Relaxed point defects in GaIn3O6 (Ia-3)

Each is one defect in a periodic cell, named by the atoms that it adds and removes. Nearby atoms may have rearranged, and its site needn't be the most stable one. Unless it was free, the lattice is the bulk crystal's, which may come from another functional.

One O vacancy (Ga8In24O47), relaxed in r2SCAN:
79
Lattice="0 0 -9.9352 0 9.9352 0 9.9352 0 0" pbc="T T T"
In 7.458 0.358 -9.912
In 2.513 9.594 -9.894
In 0.005 7.473 -9.569
In 4.969 2.491 -9.545
O 1.09 3.419 -8.769
O 6.585 3.773 -8.776
O 1.629 6.197 -8.758
O 8.338 8.749 -8.751
O 8.791 1.627 -8.712
O 6.133 6.588 -8.726
O 3.847 8.369 -8.702
O 3.336 1.242 -8.622
O 6.174 1.167 -8.288
O 3.73 3.818 -8.296
O 8.728 6.147 -8.311
O 1.221 8.79 -8.292
Ga 2.327 2.574 -7.578
In 9.612 0.008 -7.423
Ga 7.474 2.489 -7.446
In 0.337 5.025 -7.42
In 5.33 4.972 -7.447
Ga 2.504 7.465 -7.438
Ga 7.465 7.454 -7.439
In 4.637 0.033 -7.334
O 1.313 1.202 -6.571
O 8.743 3.806 -6.571
O 3.779 6.137 -6.583
O 6.208 8.744 -6.574
O 6.124 3.322 -6.199
O 1.629 3.78 -6.152
O 8.807 8.316 -6.153
O 8.369 1.197 -6.105
O 6.6 6.149 -6.119
O 1.178 6.594 -6.146
O 3.349 8.725 -6.104
In 0.027 2.49 -5.3
In 4.995 7.438 -5.31
In 2.504 5.328 -4.956
In 2.574 0.376 -4.904
In 7.433 4.581 -4.95
In 7.476 9.567 -4.948
In 4.935 2.348 -4.703
In 0.021 7.458 -4.582
O 6.617 1.175 -3.774
O 8.78 3.343 -3.757
O 3.344 3.74 -3.817
O 8.317 6.161 -3.803
O 3.825 6.58 -3.757
O 1.653 8.747 -3.786
O 1.179 1.615 -3.744
O 6.149 8.304 -3.747
O 6.138 3.742 -3.387
O 1.217 6.135 -3.33
O 8.758 8.765 -3.324
O 3.76 1.169 -3.22
In 0.383 0 -2.458
Ga 7.434 2.474 -2.488
In 4.625 4.939 -2.499
In 9.575 4.971 -2.486
Ga 7.462 7.443 -2.476
Ga 2.505 7.46 -2.47
In 5.354 9.927 -2.453
Ga 2.498 2.496 -2.45
O 8.734 1.151 -1.611
O 1.202 3.812 -1.62
O 6.174 6.116 -1.623
O 3.781 8.775 -1.592
O 6.132 1.618 -1.166
O 3.808 3.365 -1.166
O 8.298 3.768 -1.172
O 3.365 6.179 -1.165
O 8.787 6.586 -1.19
O 1.185 8.327 -1.176
O 1.627 1.215 -1.098
O 6.611 8.721 -1.14
In 9.904 2.492 -0.383
In 4.978 7.455 -0.344
In 2.475 4.652 -0.018
In 7.449 5.333 -0.002
